Relaxed structures: Pm-3m KMgF3(100) on I-4 ZnIn2Se4(100)

4 cells of KMgF3(100) on 1 of ZnIn2Se4(100), with [011] along [010]; the film is strained by +3.4% and +2.1% in the plane and −1.2% along its normal. The learned potential PET-MAD placed the film on the substrate, for up to three pairs of terminations. DFT then relaxed up to 6 Å on each side of the interface, with the rest of the substrate held and the rest of the film rigid, and the same atoms of each slab alone.

The interface (60 F, 16 In, 20 K, 20 Mg, 32 Se and 8 Zn atoms), relaxed in r2SCAN+rVV10:
156
Lattice="5.7044 0 0 0 11.5475 0 0 0 57.6" pbc="T T F"
Se 1.536 7.035 7.022
Se 4.326 10.201 6.973
In 0.022 8.534 8.338
Zn 2.514 6.176 8.931
In 3.219 11.057 9.021
Se 1.354 4.264 9.897
Se 4.468 1.53 10.018
Se 4.177 7.357 10.17
Se 1.326 9.952 10.268
In 2.836 2.9 11.538
In 5.69 5.774 11.541
Zn 0.011 0.024 11.554
Se 4.202 10.03 12.768
Se 1.624 7.292 12.89
Se 1.229 1.518 13.042
Se 4.354 4.256 13.163
In 2.852 0 14.392
Zn 2.852 5.774 14.392
In 0 8.661 14.392
Se 1.35 4.256 15.62
Se 4.476 1.518 15.742
Se 4.081 7.292 15.894
Se 1.502 10.03 16.015
Zn 0 0 17.244
In 2.852 2.887 17.244
In 0 5.774 17.244
Se 4.202 10.03 18.473
Se 1.624 7.292 18.594
Se 1.229 1.518 18.746
Se 4.354 4.256 18.867
In 2.852 0 20.096
Zn 2.852 5.774 20.096
In 0 8.661 20.096
Se 1.35 4.256 21.325
Se 4.476 1.518 21.446
Se 4.081 7.292 21.598
Se 1.502 10.03 21.72
Zn 0 0 22.948
In 2.852 2.887 22.948
In 0 5.774 22.948
Se 4.202 10.03 24.177
Se 1.624 7.292 24.298
Se 1.232 1.503 24.449
Se 4.353 4.275 24.574
Zn 2.841 5.809 25.799
In 0.011 8.67 25.8
In 2.871 11.543 25.807
Se 1.551 4.172 27.084
Se 4.368 1.606 27.16
Se 4.105 7.302 27.337
Se 1.493 10.033 27.447
In 5.363 5.272 28.323
Zn 0.324 0.414 28.378
In 2.829 2.746 29.045
Se 1.311 1.218 30.314
Se 4.276 4.383 30.371
F 3.025 2.987 32.934
F 0.132 0.029 32.969
F 0.182 5.915 32.952
F 3.025 8.75 32.97
K 3.042 0.068 33.058
K 0.182 2.973 33.059
K 2.995 5.919 33.091
K 0.169 8.765 33.077
Mg 0.169 0.089 34.907
F 1.599 1.532 34.913
F 4.451 1.539 34.926
Mg 3.025 2.982 34.887
F 1.595 4.426 34.922
F 4.446 4.429 34.918
Mg 0.166 5.871 34.9
F 4.445 7.313 34.946
Mg 3.021 8.758 34.916
F 1.598 10.198 34.945
F 1.591 7.317 34.95
F 4.447 10.192 34.96
F 0.173 0.103 36.877
K 3.022 0.098 36.887
K 0.171 2.982 36.881
F 3.021 2.981 36.867
F 0.169 5.859 36.874
K 3.021 5.864 36.889
K 0.17 8.753 36.894
F 3.02 8.752 36.882
Mg 0.17 0.094 38.833
F 1.596 1.537 38.833
F 4.448 1.537 38.833
Mg 3.022 2.981 38.833
F 1.596 4.424 38.833
F 4.448 4.424 38.833
Mg 0.17 5.868 38.833
F 1.596 7.311 38.833
F 4.448 7.311 38.833
Mg 3.022 8.755 38.833
F 1.596 10.198 38.833
F 4.448 10.198 38.833
F 0.17 0.094 40.784
K 3.022 0.094 40.784
K 0.17 2.981 40.784
F 3.022 2.981 40.784
F 0.17 5.868 40.784
K 3.022 5.868 40.784
K 0.17 8.755 40.784
F 3.022 8.755 40.784
Mg 0.17 0.094 42.734
F 1.596 1.537 42.734
F 4.448 1.537 42.734
Mg 3.022 2.981 42.734
F 1.596 4.424 42.734
F 4.448 4.424 42.734
Mg 0.17 5.868 42.734
F 1.596 7.311 42.734
F 4.448 7.311 42.734
Mg 3.022 8.755 42.734
F 1.596 10.198 42.734
F 4.448 10.198 42.734
F 0.17 0.094 44.685
K 3.022 0.094 44.685
K 0.17 2.981 44.685
F 3.022 2.981 44.685
F 0.17 5.868 44.685
K 3.022 5.868 44.685
K 0.17 8.755 44.685
F 3.022 8.755 44.685
Mg 0.173 0.094 46.638
F 1.595 1.538 46.646
F 4.446 1.534 46.648
Mg 3.025 2.981 46.638
F 1.594 4.421 46.648
F 4.447 4.425 46.646
Mg 0.173 5.868 46.638
F 1.595 7.312 46.646
F 4.446 7.307 46.648
Mg 3.025 8.755 46.638
F 1.594 10.194 46.648
F 4.447 10.199 46.646
F 0.17 0.095 48.593
F 3.022 2.982 48.593
F 0.17 5.869 48.593
F 3.022 8.756 48.593
K 3.02 0.094 48.654
K 0.168 2.981 48.654
K 3.02 5.868 48.654
K 0.168 8.755 48.654
Mg 0.169 0.095 50.512
Mg 3.021 2.982 50.512
Mg 0.169 5.869 50.512
Mg 3.021 8.755 50.512
F 1.594 1.539 50.614
F 4.444 1.536 50.615
F 1.591 4.423 50.615
F 4.446 4.426 50.614
F 1.594 7.313 50.614
F 4.444 7.31 50.615
F 1.591 10.197 50.615
F 4.446 10.2 50.614

The strained slab of Pm-3m KMgF3(100) alone (60 F, 20 K and 20 Mg atoms), relaxed in r2SCAN+rVV10:
100
Lattice="5.7044 0 0 0 11.5475 0 0 0 30.72" pbc="T T F"
F 0.176 0.088 6.534
F 3.028 2.974 6.534
F 0.176 5.861 6.534
F 3.028 8.748 6.534
K 3.03 0.088 6.641
K 0.177 2.975 6.641
K 3.03 5.862 6.641
K 0.177 8.749 6.641
Mg 0.177 0.087 8.477
F 1.603 1.53 8.507
F 4.455 1.53 8.507
Mg 3.029 2.974 8.477
F 1.603 4.417 8.507
F 4.455 4.417 8.507
Mg 0.177 5.861 8.477
F 1.603 7.304 8.507
F 4.455 7.304 8.507
Mg 3.029 8.748 8.477
F 1.603 10.191 8.507
F 4.455 10.191 8.507
F 0.177 0.087 10.449
F 3.029 2.974 10.449
F 0.177 5.861 10.449
F 3.029 8.748 10.449
K 3.029 0.088 10.466
K 0.177 2.974 10.466
K 3.029 5.861 10.466
K 0.177 8.748 10.466
Mg 0.177 0.087 12.408
F 1.603 1.53 12.408
F 4.455 1.53 12.408
Mg 3.029 2.974 12.408
F 1.603 4.417 12.408
F 4.455 4.417 12.408
Mg 0.177 5.861 12.408
F 1.603 7.304 12.408
F 4.455 7.304 12.408
Mg 3.029 8.747 12.408
F 1.603 10.191 12.408
F 4.455 10.191 12.408
F 0.177 0.087 14.359
K 3.029 0.087 14.359
K 0.177 2.974 14.359
F 3.029 2.974 14.359
F 0.177 5.861 14.359
K 3.029 5.861 14.359
K 0.177 8.747 14.359
F 3.029 8.747 14.359
Mg 0.177 0.087 16.309
F 1.603 1.53 16.309
F 4.455 1.53 16.309
Mg 3.029 2.974 16.309
F 1.603 4.417 16.309
F 4.455 4.417 16.309
Mg 0.177 5.861 16.309
F 1.603 7.304 16.309
F 4.455 7.304 16.309
Mg 3.029 8.747 16.309
F 1.603 10.191 16.309
F 4.455 10.191 16.309
F 0.177 0.087 18.26
K 3.029 0.087 18.26
K 0.177 2.974 18.26
F 3.029 2.974 18.26
F 0.177 5.861 18.26
K 3.029 5.861 18.26
K 0.177 8.747 18.26
F 3.029 8.747 18.26
Mg 0.18 0.087 20.212
F 1.602 1.531 20.221
F 4.454 1.527 20.223
Mg 3.033 2.974 20.212
F 1.601 4.414 20.223
F 4.454 4.418 20.221
Mg 0.18 5.861 20.212
F 1.602 7.305 20.221
F 4.454 7.3 20.223
Mg 3.033 8.748 20.212
F 1.601 10.187 20.223
F 4.454 10.192 20.221
F 0.177 0.088 22.168
K 3.027 0.087 22.228
K 0.175 2.974 22.228
F 3.03 2.975 22.168
F 0.177 5.862 22.168
K 3.027 5.861 22.228
K 0.175 8.747 22.228
F 3.03 8.748 22.168
Mg 0.176 0.088 24.087
Mg 3.028 2.975 24.087
Mg 0.176 5.861 24.087
Mg 3.028 8.748 24.087
F 1.601 1.532 24.189
F 4.451 1.529 24.189
F 1.599 4.416 24.189
F 4.453 4.419 24.189
F 1.601 7.306 24.189
F 4.451 7.303 24.189
F 1.599 10.189 24.189
F 4.453 10.193 24.189

The interface (60 F, 16 In, 20 K, 20 Mg, 32 Se and 8 Zn atoms), relaxed in r2SCAN+rVV10:
156
Lattice="5.7044 0 0 0 11.5475 0 0 0 57.6" pbc="T T F"
Se 1.536 7.035 7.05
Se 4.326 10.201 7.001
In 0.022 8.534 8.365
Zn 2.514 6.176 8.959
In 3.219 11.057 9.049
Se 1.354 4.264 9.925
Se 4.468 1.53 10.046
Se 4.177 7.357 10.197
Se 1.326 9.952 10.296
Zn 0.011 0.024 11.582
In 2.836 2.9 11.566
In 5.69 5.774 11.569
Se 4.202 10.03 12.796
Se 1.624 7.292 12.917
Se 1.229 1.518 13.069
Se 4.354 4.256 13.191
In 2.852 0 14.42
Zn 2.852 5.774 14.42
In 0 8.661 14.42
Se 1.35 4.256 15.648
Se 4.476 1.518 15.77
Se 4.081 7.292 15.922
Se 1.502 10.03 16.043
Zn 0 0 17.272
In 2.852 2.887 17.272
In 0 5.774 17.272
Se 4.202 10.03 18.5
Se 1.624 7.292 18.622
Se 1.229 1.518 18.774
Se 4.354 4.256 18.895
In 2.852 0 20.124
Zn 2.852 5.774 20.124
In 0 8.661 20.124
Se 1.35 4.256 21.353
Se 4.476 1.518 21.474
Se 4.081 7.292 21.626
Se 1.502 10.03 21.747
Zn 0 0 22.976
In 2.852 2.887 22.976
In 0 5.774 22.976
Se 4.202 10.03 24.205
Se 1.624 7.292 24.326
Se 1.217 1.507 24.471
Se 4.347 4.274 24.598
Zn 2.835 5.811 25.837
In 0 8.656 25.827
In 2.849 11.539 25.82
Se 1.516 4.151 27.053
Se 4.335 1.575 27.208
Se 4.118 7.293 27.36
Se 1.503 10.016 27.477
Zn 0.326 0.359 28.391
In 5.392 5.255 28.362
In 2.825 2.768 29.058
Se 1.014 1.536 30.26
Se 3.94 4.702 30.305
F 3.183 2.568 32.92
F 0.335 5.472 32.941
F 0.314 8.337 32.919
F 3.17 8.334 32.934
F 3.187 11.204 32.946
Mg 1.76 1.1 33.028
F 3.16 5.472 33.038
F 0.31 11.202 32.98
F 0.332 2.573 33.068
Mg 4.625 4.002 33.052
Mg 1.743 6.911 33.081
Mg 4.595 9.773 33.07
K 4.605 1.123 34.908
K 1.756 3.998 34.917
K 4.595 6.891 34.93
K 1.744 9.793 34.921
F 1.782 1.099 34.962
F 4.594 4.026 34.976
F 1.724 6.933 34.989
F 4.592 9.755 34.981
Mg 1.751 1.121 36.926
F 0.324 2.565 36.911
F 3.174 2.567 36.92
Mg 4.599 4.011 36.931
F 0.319 5.455 36.923
F 3.17 5.457 36.92
Mg 1.743 6.901 36.941
F 0.317 8.343 36.934
F 3.17 8.341 36.929
Mg 4.597 9.782 36.938
F 0.32 11.227 36.912
F 3.175 11.224 36.925
F 1.746 1.124 38.886
K 4.598 1.124 38.886
K 1.746 4.011 38.886
F 4.598 4.011 38.886
F 1.746 6.897 38.886
K 4.598 6.897 38.886
K 1.746 9.784 38.886
F 4.598 9.784 38.886
Mg 1.746 1.124 40.837
F 0.32 2.567 40.837
F 3.172 2.567 40.837
Mg 4.598 4.011 40.837
F 0.32 5.454 40.837
F 3.172 5.454 40.837
Mg 1.746 6.897 40.837
F 0.32 8.341 40.837
F 3.172 8.341 40.837
Mg 4.598 9.784 40.837
F 0.32 11.228 40.837
F 3.172 11.228 40.837
F 1.746 1.124 42.788
K 4.598 1.124 42.788
K 1.746 4.011 42.788
F 4.598 4.011 42.788
F 1.746 6.897 42.788
K 4.598 6.897 42.788
K 1.746 9.784 42.788
F 4.598 9.784 42.788
Mg 1.746 1.124 44.738
F 0.32 2.567 44.738
F 3.172 2.567 44.738
Mg 4.598 4.011 44.738
F 0.32 5.454 44.738
F 3.172 5.454 44.738
Mg 1.746 6.897 44.738
F 0.32 8.341 44.738
F 3.172 8.341 44.738
Mg 4.598 9.784 44.738
F 0.32 11.228 44.738
F 3.172 11.228 44.738
F 1.745 1.125 46.698
K 4.596 1.122 46.678
K 1.744 4.009 46.678
F 4.598 4.012 46.698
F 1.745 6.899 46.698
K 4.596 6.896 46.678
K 1.744 9.783 46.678
F 4.598 9.786 46.698
F 0.321 2.569 48.644
F 3.174 2.568 48.643
F 0.322 5.455 48.643
F 3.174 5.456 48.644
F 0.321 8.342 48.644
F 3.174 8.342 48.643
F 0.322 11.229 48.643
F 3.174 11.229 48.644
Mg 1.745 1.125 48.665
Mg 4.597 4.011 48.665
Mg 1.745 6.898 48.665
Mg 4.597 9.785 48.665
K 4.6 1.127 50.505
K 1.748 4.014 50.505
K 4.6 6.9 50.505
K 1.748 9.787 50.505
F 1.744 1.126 50.614
F 4.596 4.013 50.614
F 1.744 6.9 50.614
F 4.596 9.787 50.614

The strained slab of Pm-3m KMgF3(100) alone (60 F, 20 K and 20 Mg atoms), relaxed in r2SCAN+rVV10:
100
Lattice="5.7044 0 0 0 11.5475 0 0 0 30.72" pbc="T T F"
F 0.308 2.576 6.528
F 3.162 2.578 6.531
F 0.314 5.463 6.534
F 3.165 5.464 6.532
F 0.308 8.348 6.53
F 3.161 8.352 6.532
F 0.309 11.238 6.532
F 3.16 11.236 6.529
Mg 1.736 1.133 6.635
Mg 4.591 4.02 6.635
Mg 1.736 6.906 6.636
Mg 4.588 9.794 6.636
K 4.587 1.137 8.488
K 1.741 4.024 8.488
K 4.589 6.907 8.492
K 1.739 9.796 8.488
F 1.737 1.133 8.554
F 4.588 4.017 8.554
F 1.734 6.906 8.554
F 4.587 9.794 8.555
Mg 1.735 1.133 10.511
F 0.31 2.574 10.502
F 3.162 2.575 10.503
Mg 4.588 4.018 10.511
F 0.309 5.462 10.502
F 3.161 5.46 10.501
Mg 1.736 6.905 10.511
F 0.31 8.348 10.501
F 3.163 8.348 10.502
Mg 4.589 9.793 10.511
F 0.308 11.237 10.502
F 3.16 11.234 10.502
F 1.735 1.131 12.464
K 4.588 1.131 12.464
K 1.735 4.018 12.464
F 4.588 4.018 12.464
F 1.735 6.905 12.464
K 4.588 6.905 12.464
K 1.735 9.791 12.464
F 4.588 9.791 12.464
Mg 1.735 1.131 14.414
F 0.309 2.574 14.414
F 3.161 2.574 14.414
Mg 4.588 4.018 14.414
F 0.309 5.461 14.414
F 3.161 5.461 14.414
Mg 1.735 6.905 14.414
F 0.309 8.348 14.414
F 3.161 8.348 14.414
Mg 4.588 9.791 14.414
F 0.309 11.235 14.414
F 3.161 11.235 14.414
F 1.735 1.131 16.365
K 4.588 1.131 16.365
K 1.735 4.018 16.365
F 4.588 4.018 16.365
F 1.735 6.905 16.365
K 4.588 6.905 16.365
K 1.735 9.791 16.365
F 4.588 9.791 16.365
Mg 1.735 1.131 18.316
F 0.309 2.574 18.316
F 3.161 2.574 18.316
Mg 4.588 4.018 18.316
F 0.309 5.461 18.316
F 3.161 5.461 18.316
Mg 1.735 6.905 18.316
F 0.309 8.348 18.316
F 3.161 8.348 18.316
Mg 4.588 9.791 18.316
F 0.309 11.235 18.316
F 3.161 11.235 18.316
F 1.735 1.132 20.275
K 4.585 1.129 20.256
K 1.733 4.016 20.256
F 4.587 4.019 20.275
F 1.735 6.906 20.275
K 4.585 6.903 20.256
K 1.733 9.79 20.256
F 4.587 9.793 20.275
Mg 1.734 1.132 22.242
F 0.31 2.576 22.221
F 3.163 2.575 22.221
Mg 4.587 4.019 22.242
F 0.311 5.462 22.221
F 3.163 5.463 22.221
Mg 1.734 6.905 22.242
F 0.31 8.35 22.221
F 3.163 8.349 22.221
Mg 4.587 9.792 22.242
F 0.311 11.236 22.221
F 3.163 11.236 22.221
K 4.59 1.134 24.082
K 1.737 4.021 24.082
K 4.59 6.908 24.082
K 1.737 9.794 24.082
F 1.733 1.133 24.192
F 4.586 4.02 24.192
F 1.733 6.907 24.192
F 4.586 9.794 24.192
